Relaxed surfaces of KAs4O6Cl (P6/mmm)

Miller indices refer to the conventional cell with roughly a = 5.2 Å, c = 8.7 Å. A slab's termination, or an adsorbate's site, needn't be the most stable one. Unless it was free, the lattice is the bulk crystal's, which may come from another functional.

A (0001) slab (16 As, 4 Cl, 4 K and 24 O atoms), relaxed in r2SCAN+rVV10:
48
Lattice="5.2373 0 0 0 9.0713 0 0 0 33.038" pbc="T T F"
Cl 0 0 8.637
As 2.619 1.484 9.584
As 0 2.99 9.58
As 0 6.081 9.58
As 2.619 7.587 9.584
O 0 4.536 10.511
O 2.619 0 10.595
O 1.334 2.314 10.558
O 3.903 2.314 10.558
O 1.334 6.757 10.558
O 3.903 6.757 10.558
K 0 0 12.075
K 2.619 4.536 12.209
O 2.619 0 13.729
O 1.309 2.268 13.734
O 3.928 2.268 13.734
O 0 4.536 13.739
O 1.309 6.804 13.734
O 3.928 6.804 13.734
As 2.619 1.51 14.708
As 0 3.021 14.715
As 0 6.05 14.715
As 2.619 7.562 14.708
Cl 2.619 4.536 16.475
Cl 0 0 16.563
As 2.619 1.514 18.323
As 0 3.026 18.33
As 0 6.045 18.33
As 2.619 7.557 18.323
O 2.619 0 19.299
O 1.31 2.268 19.304
O 3.928 2.268 19.304
O 0 4.536 19.309
O 1.31 6.803 19.304
O 3.928 6.803 19.304
K 0 0 20.829
K 2.619 4.536 20.963
O 0 4.536 22.443
O 2.619 0 22.527
O 1.285 2.222 22.48
O 3.953 2.222 22.48
O 1.285 6.85 22.48
O 3.953 6.85 22.48
As 2.619 1.546 23.458
As 0 3.052 23.454
As 0 6.02 23.454
As 2.619 7.526 23.458
Cl 2.619 4.536 24.401

A (0001) slab (24 As, 6 Cl, 6 K and 36 O atoms), relaxed in r2SCAN+rVV10 with the first 26 atoms held:
72
Lattice="5.2373 0 0 0 9.0713 0 0 0 41.777" pbc="T T F"
Cl 0 0 16.519
Cl 2.619 4.536 16.519
As 2.619 1.512 18.325
As 0 3.024 18.325
As 0 6.048 18.325
As 2.619 7.559 18.325
O 2.619 0 19.303
O 1.309 2.268 19.303
O 3.928 2.268 19.303
O 0 4.536 19.303
O 1.309 6.804 19.303
O 3.928 6.804 19.303
K 0 0 20.888
K 2.619 4.536 20.888
O 2.619 0 22.474
O 1.309 2.268 22.474
O 3.928 2.268 22.474
O 0 4.536 22.474
O 1.309 6.804 22.474
O 3.928 6.804 22.474
As 2.619 1.512 23.452
As 0 3.024 23.452
As 0 6.048 23.452
As 2.619 7.559 23.452
Cl 0 0 25.258
Cl 2.619 4.536 25.258
Cl 0 0 8.633
As 2.619 1.485 9.582
As 0 2.992 9.58
As 0 6.08 9.58
As 2.619 7.587 9.582
O 0 4.536 10.514
O 2.619 0 10.592
O 1.334 2.314 10.557
O 3.903 2.314 10.557
O 1.334 6.758 10.557
O 3.903 6.758 10.557
K 0 0 12.078
K 2.619 4.536 12.206
O 2.619 0 13.728
O 1.31 2.269 13.734
O 3.927 2.269 13.734
O 0 4.536 13.74
O 1.31 6.802 13.734
O 3.927 6.802 13.734
As 2.619 1.509 14.709
As 0 3.02 14.714
As 0 6.051 14.714
As 2.619 7.563 14.709
As 2.619 1.515 27.063
As 0 3.027 27.068
As 0 6.044 27.068
As 2.619 7.556 27.063
O 2.619 0 28.037
O 1.308 2.266 28.043
O 3.929 2.266 28.043
O 0 4.536 28.049
O 1.308 6.805 28.043
O 3.929 6.805 28.043
K 0 0 29.571
K 2.619 4.536 29.699
O 1.285 2.222 31.22
O 3.953 2.222 31.22
O 0 4.536 31.185
O 1.285 6.849 31.22
O 3.953 6.849 31.22
O 2.619 0 31.263
As 2.619 1.544 32.197
As 0 3.051 32.195
As 0 6.02 32.195
As 2.619 7.527 32.197
Cl 2.619 4.536 33.144
